Relaxed surfaces of Ni16BGe14As (Pm)

Miller indices refer to the conventional cell with roughly a = 10.6 Å, b = 6.8 Å, c = 5.8 Å, beta = 90.1°. A slab's termination, or an adsorbate's site, needn't be the most stable one. Unless it was free, the lattice is the bulk crystal's, which may come from another functional.

A (021) slab (3 As, 3 B, 42 Ge and 48 Ni atoms), relaxed in r2SCAN with the first 32 atoms held:
96
Lattice="10.6079 0 0 0.0552 13.4682 0 0 0 21.872" pbc="T T F"
Ge 9.621 3.749 9.942
Ge 9.028 7.159 9.934
B 9.466 10.436 9.915
Ge 9 0.396 9.984
Ge 3.648 0.452 9.964
As 4.315 3.828 9.988
Ge 3.676 7.169 9.993
Ge 4.344 10.524 9.966
Ni 10.566 8.802 10.615
Ni 5.356 1.837 10.749
Ni 8.162 11.768 10.689
Ni 2.621 5.18 10.774
Ni 7.983 5.196 10.783
Ni 5.383 8.537 10.807
Ni 2.672 11.925 10.78
Ni 8.093 9.192 11.016
Ni 10.538 1.801 11.073
Ni 2.686 2.435 11.088
Ni 10.603 5.744 11.102
Ni 5.341 5.756 11.108
Ni 0.053 12.521 11.126
Ni 5.315 12.497 11.113
Ni 8.065 2.343 11.214
Ni 2.714 9.127 11.159
Ge 1.696 0.434 11.929
Ge 6.946 0.375 11.894
Ge 1.548 7.197 11.946
Ge 7.049 7.173 11.932
Ge 1.008 10.54 11.886
Ge 6.426 10.546 11.892
Ge 0.98 3.766 11.955
Ge 6.398 3.775 11.957
Ge 8.888 2.013 7.034
Ge 4.384 5.349 7.011
Ge 3.612 8.72 7.011
As 4.379 12.103 6.986
Ge 3.61 1.982 7.119
Ge 8.955 8.745 7.173
Ge 9.704 12.014 7.174
B 9.63 5.372 7.782
Ni 10.532 3.507 7.863
Ni 8.12 6.631 7.899
Ni 2.716 6.715 7.939
Ni 5.292 10.095 7.922
Ni 2.724 13.427 7.944
Ni 5.303 3.355 7.989
Ni 8.047 13.46 7.97
Ni 10.518 0.626 8.119
Ni 8.131 4.074 8.099
Ni 10.536 7.26 8.108
Ni 5.254 0.624 8.193
Ni 2.769 3.998 8.206
Ni 5.224 7.362 8.165
Ni 2.772 10.764 8.151
Ni 10.547 10.08 8.288
Ni 8.128 10.687 8.391
Ge 1.557 2.04 8.877
Ge 7.013 2.037 8.913
Ge 1.054 5.379 8.864
Ge 6.366 5.405 8.856
Ge 1.711 8.725 8.87
Ge 6.933 8.699 8.872
Ge 6.35 12.099 8.893
Ge 1.045 12.119 8.971
B 9.515 2.135 12.932
Ge 9.631 8.96 12.926
Ge 9.012 12.277 12.905
Ge 4.314 2.235 13.041
Ge 3.662 5.592 12.998
Ge 9.008 5.599 13.002
As 4.338 8.974 13.044
Ge 3.702 12.359 13.057
Ni 10.566 0.384 13.499
Ni 8.144 3.466 13.588
Ni 5.421 0.234 13.716
Ni 2.566 3.612 13.736
Ni 5.419 6.978 13.675
Ni 2.597 10.343 13.679
Ni 8.086 0.955 13.776
Ni 0.089 7.005 13.813
Ni 7.941 10.333 13.756
Ni 5.384 4.29 13.925
Ni 2.642 7.657 13.913
Ni 0.064 10.999 13.933
Ni 5.41 10.994 13.91
Ni 2.588 0.93 13.962
Ni 0.039 4.321 13.964
Ni 7.997 7.619 13.97
Ge 0.734 2.26 14.566
Ge 6.411 2.281 14.726
Ge 7.059 5.618 14.843
Ge 0.945 9.011 14.835
Ge 1.647 12.43 14.794
Ge 7.142 12.388 14.796
Ge 1.743 5.633 14.87
Ge 6.342 8.988 14.884

A (021) slab (3 As, 3 B, 42 Ge and 48 Ni atoms), relaxed in r2SCAN with the first 47 atoms held:
96
Lattice="10.6079 0 0 0.0552 13.4682 0 0 0 21.872" pbc="T T F"
As 4.379 12.103 5.736
Ge 8.888 2.013 5.784
Ge 4.384 5.349 5.761
Ge 3.612 8.72 5.761
Ge 3.61 1.982 5.869
Ge 8.955 8.745 5.923
Ge 9.704 12.014 5.924
B 9.63 5.372 6.532
Ni 10.532 3.507 6.613
Ni 8.12 6.631 6.649
Ni 5.303 3.355 6.739
Ni 2.716 6.715 6.689
Ni 5.292 10.095 6.672
Ni 2.724 13.427 6.694
Ni 8.047 13.46 6.72
Ni 8.131 4.074 6.849
Ni 5.254 0.624 6.943
Ni 10.518 0.626 6.869
Ni 10.536 7.26 6.858
Ni 5.224 7.362 6.915
Ni 2.772 10.764 6.901
Ni 2.769 3.998 6.956
Ni 10.547 10.08 7.038
Ni 8.128 10.687 7.141
Ge 1.557 2.04 7.627
Ge 1.054 5.379 7.614
Ge 6.366 5.405 7.606
Ge 1.711 8.725 7.62
Ge 6.933 8.699 7.622
Ge 6.35 12.099 7.643
Ge 7.013 2.037 7.663
Ge 1.045 12.119 7.721
Ge 9 0.396 8.734
Ge 3.648 0.452 8.714
Ge 9.621 3.749 8.692
As 4.315 3.828 8.738
Ge 3.676 7.169 8.743
Ge 9.028 7.159 8.684
B 9.466 10.436 8.665
Ge 4.344 10.524 8.716
Ni 10.566 8.802 9.365
Ni 8.162 11.768 9.439
Ni 5.356 1.837 9.499
Ni 2.621 5.18 9.524
Ni 7.983 5.196 9.533
Ni 2.672 11.925 9.53
Ni 5.383 8.537 9.557
Ni 8.092 9.199 9.637
Ni 10.58 5.726 9.744
Ni 2.672 2.419 9.776
Ni 5.32 5.737 9.816
Ni 2.724 9.116 9.834
Ni 5.292 12.468 9.819
Ni 10.624 12.457 9.82
Ni 10.54 1.833 9.871
Ni 8.082 2.319 9.956
Ge 6.921 0.35 10.549
Ge 1.653 0.392 10.55
Ge 1.011 3.799 10.643
Ge 6.44 3.775 10.633
Ge 1.51 7.21 10.568
Ge 7.004 7.177 10.581
Ge 1.049 10.531 10.575
Ge 6.471 10.542 10.583
Ge 9.609 8.968 11.628
Ge 8.999 12.282 11.648
B 9.525 2.178 11.712
Ge 3.65 5.592 11.729
Ge 8.999 5.608 11.712
Ge 4.305 2.244 11.753
As 4.336 8.972 11.766
Ge 3.688 12.358 11.781
Ni 10.569 0.378 12.194
Ni 8.121 3.484 12.322
Ni 5.415 0.234 12.389
Ni 8.069 0.96 12.448
Ni 2.551 3.609 12.443
Ni 5.415 6.975 12.371
Ni 2.594 10.335 12.388
Ni 0.084 7.004 12.483
Ni 7.933 10.333 12.481
Ni 2.563 0.924 12.6
Ni 5.392 4.287 12.6
Ni 10.622 4.29 12.647
Ni 7.973 7.618 12.636
Ni 2.612 7.651 12.565
Ni 0.067 10.992 12.614
Ni 5.412 10.993 12.59
Ge 0.735 2.244 13.27
Ge 6.396 2.271 13.42
Ge 7.051 5.618 13.536
Ge 0.933 9.001 13.521
Ge 1.633 12.432 13.489
Ge 7.116 12.4 13.5
Ge 1.707 5.632 13.558
Ge 6.334 8.983 13.593

A (021) slab with H2O added as an adsorbate (3 As, 3 B, 42 Ge, 2 H, 48 Ni and 1 O atoms), relaxed in r2SCAN with the first 49 atoms held:
99
Lattice="10.6079 0 0 0.0552 13.4682 0 0 0 21.872" pbc="T T F"
Ge 6.342 8.988 5.738
Ge 1.743 5.633 5.752
Ge 7.059 5.618 5.779
Ge 0.945 9.011 5.787
Ge 1.647 12.43 5.828
Ge 7.142 12.388 5.826
Ge 6.411 2.281 5.895
Ge 0.734 2.26 6.056
Ni 2.588 0.93 6.66
Ni 0.039 4.321 6.658
Ni 5.384 4.29 6.697
Ni 7.997 7.619 6.652
Ni 2.642 7.657 6.709
Ni 0.064 10.999 6.689
Ni 5.41 10.994 6.712
Ni 8.086 0.955 6.845
Ni 0.089 7.005 6.809
Ni 5.421 0.234 6.906
Ni 2.566 3.612 6.886
Ni 5.419 6.978 6.947
Ni 2.597 10.343 6.943
Ni 7.941 10.333 6.866
Ni 8.144 3.466 7.034
Ni 10.566 0.384 7.123
Ge 4.314 2.235 7.581
Ge 3.662 5.592 7.624
Ge 9.008 5.599 7.62
As 4.338 8.974 7.578
Ge 3.702 12.359 7.565
B 9.515 2.135 7.69
Ge 9.631 8.96 7.696
Ge 9.012 12.277 7.717
Ge 1.696 0.434 8.693
Ge 6.946 0.375 8.728
Ge 0.98 3.766 8.667
Ge 6.398 3.775 8.665
Ge 1.548 7.197 8.676
Ge 7.049 7.173 8.69
Ge 1.008 10.54 8.736
Ge 6.426 10.546 8.73
Ni 8.065 2.343 9.408
Ni 10.538 1.801 9.548
Ni 2.686 2.435 9.534
Ni 10.603 5.744 9.52
Ni 5.341 5.756 9.514
Ni 2.714 9.127 9.463
Ni 0.053 12.521 9.496
Ni 5.315 12.497 9.509
Ni 8.093 9.192 9.606
Ni 5.378 8.556 9.718
Ni 2.671 11.943 9.732
Ni 5.356 1.853 9.796
Ni 2.617 5.21 9.764
Ni 7.974 5.204 9.795
Ni 8.128 11.826 9.888
Ni 10.613 8.788 9.96
Ge 9.039 7.195 10.549
Ge 3.68 0.441 10.606
Ge 9.041 0.414 10.601
Ge 9.602 3.713 10.592
As 4.287 3.824 10.554
Ge 3.717 7.177 10.586
Ge 4.283 10.518 10.598
B 9.491 10.482 10.555
Ge 1.077 12.146 11.63
Ge 1.558 2.046 11.728
Ge 6.989 2.029 11.654
Ge 1.059 5.385 11.697
Ge 6.339 5.408 11.739
Ge 1.726 8.721 11.743
Ge 6.908 8.712 11.717
Ge 6.329 12.084 11.712
Ni 8.144 10.687 12.119
Ni 10.553 10.102 12.23
Ni 2.789 4.016 12.322
Ni 5.248 0.626 12.394
Ni 8.103 4.076 12.433
Ni 10.525 7.267 12.41
Ni 5.219 7.368 12.434
Ni 10.507 0.642 12.474
Ni 2.766 10.768 12.451
Ni 5.296 3.362 12.565
Ni 8.112 6.65 12.601
Ni 2.721 6.709 12.636
Ni 5.26 10.094 12.649
Ni 2.741 13.447 12.642
Ni 8.036 13.45 12.584
B 9.595 5.384 12.717
Ni 10.508 3.542 12.759
Ge 8.966 8.757 13.341
Ge 9.695 12.006 13.372
Ge 3.627 2.001 13.486
Ge 8.825 2.021 13.521
Ge 4.373 5.341 13.589
Ge 3.608 8.71 13.612
As 4.374 12.106 13.612
H 1.39 3.039 14.819
O 0.667 3.685 14.768
H 1.114 4.543 14.813

A (021) slab with H2O added as an adsorbate (3 As, 3 B, 42 Ge, 2 H, 48 Ni and 1 O atoms), relaxed in r2SCAN with the first 47 atoms held:
99
Lattice="10.6079 0 0 0.0552 13.4682 0 0 0 21.872" pbc="T T F"
As 4.379 12.103 5.736
Ge 8.888 2.013 5.784
Ge 4.384 5.349 5.761
Ge 3.612 8.72 5.761
Ge 3.61 1.982 5.869
Ge 8.955 8.745 5.923
Ge 9.704 12.014 5.924
B 9.63 5.372 6.532
Ni 10.532 3.507 6.613
Ni 8.12 6.631 6.649
Ni 5.303 3.355 6.739
Ni 2.716 6.715 6.689
Ni 5.292 10.095 6.672
Ni 2.724 13.427 6.694
Ni 8.047 13.46 6.72
Ni 8.131 4.074 6.849
Ni 5.254 0.624 6.943
Ni 10.518 0.626 6.869
Ni 10.536 7.26 6.858
Ni 5.224 7.362 6.915
Ni 2.772 10.764 6.901
Ni 2.769 3.998 6.956
Ni 10.547 10.08 7.038
Ni 8.128 10.687 7.141
Ge 1.557 2.04 7.627
Ge 1.054 5.379 7.614
Ge 6.366 5.405 7.606
Ge 1.711 8.725 7.62
Ge 6.933 8.699 7.622
Ge 6.35 12.099 7.643
Ge 7.013 2.037 7.663
Ge 1.045 12.119 7.721
Ge 9 0.396 8.734
Ge 3.648 0.452 8.714
Ge 9.621 3.749 8.692
As 4.315 3.828 8.738
Ge 3.676 7.169 8.743
Ge 9.028 7.159 8.684
B 9.466 10.436 8.665
Ge 4.344 10.524 8.716
Ni 10.566 8.802 9.365
Ni 8.162 11.768 9.439
Ni 5.356 1.837 9.499
Ni 2.621 5.18 9.524
Ni 7.983 5.196 9.533
Ni 2.672 11.925 9.53
Ni 5.383 8.537 9.557
Ni 8.091 9.199 9.64
Ni 10.581 5.725 9.746
Ni 2.674 2.416 9.783
Ni 5.318 5.732 9.821
Ni 2.724 9.115 9.836
Ni 5.291 12.468 9.818
Ni 10.624 12.453 9.821
Ni 10.544 1.84 9.869
Ni 8.083 2.314 9.96
Ge 1.653 0.388 10.556
Ge 6.915 0.35 10.561
Ge 1.023 3.809 10.637
Ge 6.445 3.772 10.643
Ge 1.51 7.209 10.574
Ge 7 7.176 10.587
Ge 1.053 10.53 10.58
Ge 6.47 10.544 10.589
Ge 9.607 8.964 11.631
Ge 8.988 12.27 11.646
B 9.513 2.136 11.706
Ge 3.644 5.589 11.738
Ge 8.994 5.6 11.713
Ge 4.294 2.24 11.761
As 4.339 8.968 11.775
Ge 3.686 12.351 11.787
Ni 10.565 0.346 12.192
Ni 8.133 3.468 12.335
Ni 5.408 0.229 12.399
Ni 5.414 6.966 12.379
Ni 2.592 10.327 12.393
Ni 8.062 0.944 12.469
Ni 2.548 3.616 12.478
Ni 0.081 6.999 12.482
Ni 7.931 10.325 12.487
Ni 2.562 0.905 12.618
Ni 0.028 4.309 12.644
Ni 5.387 4.281 12.605
Ni 7.972 7.61 12.64
Ni 2.611 7.652 12.569
Ni 0.064 10.99 12.616
Ni 5.414 10.99 12.601
Ge 0.734 2.236 13.209
Ge 6.389 2.264 13.428
Ge 7.052 5.606 13.546
Ge 0.927 8.998 13.531
Ge 1.634 12.417 13.512
Ge 7.118 12.398 13.524
Ge 1.712 5.644 13.579
Ge 6.333 8.975 13.604
H 9.741 1.235 15.068
O 10.317 1.99 15.273
H 9.714 2.748 15.289

A (021) slab with NH3 added as an adsorbate (3 As, 3 B, 42 Ge, 3 H, 1 N and 48 Ni atoms), relaxed in r2SCAN with the first 49 atoms held:
100
Lattice="10.6079 0 0 0.0552 13.4682 0 0 0 21.872" pbc="T T F"
Ge 6.342 8.988 5.738
Ge 1.743 5.633 5.752
Ge 7.059 5.618 5.779
Ge 0.945 9.011 5.787
Ge 1.647 12.43 5.828
Ge 7.142 12.388 5.826
Ge 6.411 2.281 5.895
Ge 0.734 2.26 6.056
Ni 2.588 0.93 6.66
Ni 0.039 4.321 6.658
Ni 5.384 4.29 6.697
Ni 7.997 7.619 6.652
Ni 2.642 7.657 6.709
Ni 0.064 10.999 6.689
Ni 5.41 10.994 6.712
Ni 8.086 0.955 6.845
Ni 0.089 7.005 6.809
Ni 5.421 0.234 6.906
Ni 2.566 3.612 6.886
Ni 5.419 6.978 6.947
Ni 2.597 10.343 6.943
Ni 7.941 10.333 6.866
Ni 8.144 3.466 7.034
Ni 10.566 0.384 7.123
Ge 4.314 2.235 7.581
Ge 3.662 5.592 7.624
Ge 9.008 5.599 7.62
As 4.338 8.974 7.578
Ge 3.702 12.359 7.565
B 9.515 2.135 7.69
Ge 9.631 8.96 7.696
Ge 9.012 12.277 7.717
Ge 1.696 0.434 8.693
Ge 6.946 0.375 8.728
Ge 0.98 3.766 8.667
Ge 6.398 3.775 8.665
Ge 1.548 7.197 8.676
Ge 7.049 7.173 8.69
Ge 1.008 10.54 8.736
Ge 6.426 10.546 8.73
Ni 8.065 2.343 9.408
Ni 10.538 1.801 9.548
Ni 2.686 2.435 9.534
Ni 10.603 5.744 9.52
Ni 5.341 5.756 9.514
Ni 2.714 9.127 9.463
Ni 0.053 12.521 9.496
Ni 5.315 12.497 9.509
Ni 8.093 9.192 9.606
Ni 5.382 8.556 9.726
Ni 2.676 11.944 9.735
Ni 5.365 1.866 9.815
Ni 2.605 5.214 9.79
Ni 7.961 5.216 9.785
Ni 8.129 11.823 9.893
Ni 10.611 8.791 9.955
Ge 9.575 3.739 10.541
Ge 3.697 0.442 10.603
Ge 9.039 0.413 10.604
As 4.268 3.832 10.573
Ge 3.715 7.175 10.574
Ge 9.047 7.19 10.56
Ge 4.291 10.519 10.593
B 9.488 10.476 10.559
Ge 1.079 12.133 11.63
Ge 1.601 2.002 11.709
Ge 7.019 2.048 11.691
Ge 0.982 5.362 11.748
Ge 1.741 8.744 11.719
Ge 6.935 8.685 11.724
Ge 6.343 12.089 11.713
Ge 6.386 5.393 11.754
Ni 8.142 10.675 12.126
Ni 10.549 10.097 12.236
Ni 5.266 0.63 12.398
Ni 2.741 4.003 12.374
Ni 10.563 7.331 12.37
Ni 5.221 7.356 12.409
Ni 10.527 0.631 12.467
Ni 8.168 4.072 12.472
Ni 2.782 10.771 12.45
Ni 5.284 3.357 12.567
Ni 10.55 3.413 12.604
Ni 8.158 6.635 12.61
Ni 2.696 6.706 12.609
Ni 5.278 10.081 12.636
Ni 2.758 13.432 12.638
Ni 8.049 13.463 12.603
B 9.681 5.372 13.12
Ge 8.979 8.748 13.372
Ge 9.697 12.001 13.367
Ge 3.622 1.989 13.489
Ge 8.897 2.017 13.549
Ge 4.357 5.349 13.56
Ge 3.614 8.699 13.594
As 4.397 12.096 13.609
N 10.087 5.412 14.699
H 0.494 5.383 14.808
H 9.749 6.274 15.13
H 9.685 4.614 15.192

A (021) slab with NH3 added as an adsorbate (3 As, 3 B, 42 Ge, 3 H, 1 N and 48 Ni atoms), relaxed in r2SCAN with the first 49 atoms held:
100
Lattice="10.6079 0 0 0.0552 13.4682 0 0 0 21.872" pbc="T T F"
Ge 6.342 8.988 5.738
Ge 1.743 5.633 5.752
Ge 7.059 5.618 5.779
Ge 0.945 9.011 5.787
Ge 1.647 12.43 5.828
Ge 7.142 12.388 5.826
Ge 6.411 2.281 5.895
Ge 0.734 2.26 6.056
Ni 2.588 0.93 6.66
Ni 0.039 4.321 6.658
Ni 5.384 4.29 6.697
Ni 7.997 7.619 6.652
Ni 2.642 7.657 6.709
Ni 0.064 10.999 6.689
Ni 5.41 10.994 6.712
Ni 8.086 0.955 6.845
Ni 0.089 7.005 6.809
Ni 5.421 0.234 6.906
Ni 2.566 3.612 6.886
Ni 5.419 6.978 6.947
Ni 2.597 10.343 6.943
Ni 7.941 10.333 6.866
Ni 8.144 3.466 7.034
Ni 10.566 0.384 7.123
Ge 4.314 2.235 7.581
Ge 3.662 5.592 7.624
Ge 9.008 5.599 7.62
As 4.338 8.974 7.578
Ge 3.702 12.359 7.565
B 9.515 2.135 7.69
Ge 9.631 8.96 7.696
Ge 9.012 12.277 7.717
Ge 1.696 0.434 8.693
Ge 6.946 0.375 8.728
Ge 0.98 3.766 8.667
Ge 6.398 3.775 8.665
Ge 1.548 7.197 8.676
Ge 7.049 7.173 8.69
Ge 1.008 10.54 8.736
Ge 6.426 10.546 8.73
Ni 8.065 2.343 9.408
Ni 10.538 1.801 9.548
Ni 2.686 2.435 9.534
Ni 10.603 5.744 9.52
Ni 5.341 5.756 9.514
Ni 2.714 9.127 9.463
Ni 0.053 12.521 9.496
Ni 5.315 12.497 9.509
Ni 8.093 9.192 9.606
Ni 5.379 8.556 9.718
Ni 2.67 11.942 9.731
Ni 5.354 1.852 9.794
Ni 2.616 5.21 9.763
Ni 7.979 5.201 9.795
Ni 8.128 11.825 9.888
Ni 10.612 8.787 9.96
As 4.289 3.825 10.549
Ge 3.676 0.441 10.603
Ge 9.043 0.412 10.598
Ge 9.609 3.71 10.611
Ge 3.717 7.178 10.584
Ge 9.038 7.193 10.55
Ge 4.282 10.517 10.599
B 9.484 10.474 10.557
Ge 6.987 2.029 11.645
Ge 1.076 12.146 11.63
Ge 1.548 2.049 11.738
Ge 1.055 5.384 11.694
Ge 6.339 5.412 11.736
Ge 1.724 8.721 11.742
Ge 6.908 8.711 11.718
Ge 6.325 12.078 11.71
Ni 8.143 10.687 12.121
Ni 10.552 10.103 12.229
Ni 2.789 4.015 12.307
Ni 5.251 0.623 12.383
Ni 8.094 4.075 12.428
Ni 10.524 7.266 12.411
Ni 5.217 7.369 12.432
Ni 10.501 0.638 12.477
Ni 2.764 10.767 12.454
Ni 5.298 3.364 12.561
Ni 2.719 6.708 12.631
Ni 8.11 6.651 12.606
Ni 2.74 13.446 12.642
Ni 8.032 13.443 12.576
B 9.585 5.382 12.73
Ni 5.258 10.091 12.651
Ni 10.507 3.56 12.817
Ge 8.966 8.759 13.345
Ge 9.695 12.006 13.374
Ge 3.633 1.997 13.47
Ge 8.807 2.012 13.517
Ge 4.369 5.34 13.585
Ge 3.604 8.707 13.612
As 4.373 12.105 13.613
N 0.611 3.722 14.744
H 1.244 4.515 14.8
H 1.142 2.895 15.001
H 10.486 3.856 15.433

A (021) slab (3 As, 3 B, 42 Ge and 48 Ni atoms), relaxed in r2SCAN with the first 49 atoms held:
96
Lattice="10.6079 0 0 0.0552 13.4682 0 0 0 21.872" pbc="T T F"
Ge 6.342 8.988 5.738
Ge 1.743 5.633 5.752
Ge 7.059 5.618 5.779
Ge 0.945 9.011 5.787
Ge 1.647 12.43 5.828
Ge 7.142 12.388 5.826
Ge 6.411 2.281 5.895
Ge 0.734 2.26 6.056
Ni 2.588 0.93 6.66
Ni 0.039 4.321 6.658
Ni 5.384 4.29 6.697
Ni 7.997 7.619 6.652
Ni 2.642 7.657 6.709
Ni 0.064 10.999 6.689
Ni 5.41 10.994 6.712
Ni 8.086 0.955 6.845
Ni 0.089 7.005 6.809
Ni 5.421 0.234 6.906
Ni 2.566 3.612 6.886
Ni 5.419 6.978 6.947
Ni 2.597 10.343 6.943
Ni 7.941 10.333 6.866
Ni 8.144 3.466 7.034
Ni 10.566 0.384 7.123
Ge 4.314 2.235 7.581
Ge 3.662 5.592 7.624
Ge 9.008 5.599 7.62
As 4.338 8.974 7.578
Ge 3.702 12.359 7.565
B 9.515 2.135 7.69
Ge 9.631 8.96 7.696
Ge 9.012 12.277 7.717
Ge 1.696 0.434 8.693
Ge 6.946 0.375 8.728
Ge 0.98 3.766 8.667
Ge 6.398 3.775 8.665
Ge 1.548 7.197 8.676
Ge 7.049 7.173 8.69
Ge 1.008 10.54 8.736
Ge 6.426 10.546 8.73
Ni 8.065 2.343 9.408
Ni 10.538 1.801 9.548
Ni 2.686 2.435 9.534
Ni 10.603 5.744 9.52
Ni 5.341 5.756 9.514
Ni 2.714 9.127 9.463
Ni 0.053 12.521 9.496
Ni 5.315 12.497 9.509
Ni 8.093 9.192 9.606
Ni 5.38 8.558 9.72
Ni 2.674 11.944 9.733
Ni 5.36 1.861 9.811
Ni 2.614 5.21 9.773
Ni 7.961 5.214 9.794
Ni 8.131 11.822 9.892
Ni 10.616 8.788 9.959
Ge 9.586 3.731 10.531
Ge 3.688 0.442 10.603
Ge 9.041 0.414 10.606
As 4.273 3.825 10.572
Ge 3.721 7.179 10.582
Ge 9.041 7.2 10.55
Ge 4.288 10.52 10.597
B 9.492 10.478 10.559
Ge 1.08 12.139 11.627
Ge 1.579 2.037 11.729
Ge 7.007 2.032 11.682
Ge 1.066 5.376 11.725
Ge 6.352 5.403 11.744
Ge 1.733 8.724 11.738
Ge 6.92 8.704 11.721
Ge 6.341 12.088 11.715
Ni 8.15 10.686 12.128
Ni 10.557 10.099 12.235
Ni 5.257 0.626 12.395
Ni 2.775 4.004 12.384
Ni 8.134 4.075 12.433
Ni 10.539 7.274 12.402
Ni 5.225 7.367 12.433
Ni 2.773 10.769 12.45
Ni 10.528 0.637 12.47
Ni 5.292 3.356 12.572
Ni 10.519 3.5 12.644
Ni 8.137 6.636 12.603
Ni 2.731 6.715 12.63
Ni 5.27 10.092 12.644
Ni 2.749 13.44 12.639
Ni 8.053 13.456 12.599
B 9.633 5.368 12.716
Ge 8.975 8.75 13.343
Ge 9.706 12.006 13.378
Ge 3.623 1.987 13.486
Ge 8.888 2.025 13.528
Ge 4.386 5.349 13.585
Ge 3.613 8.717 13.608
As 4.384 12.1 13.609
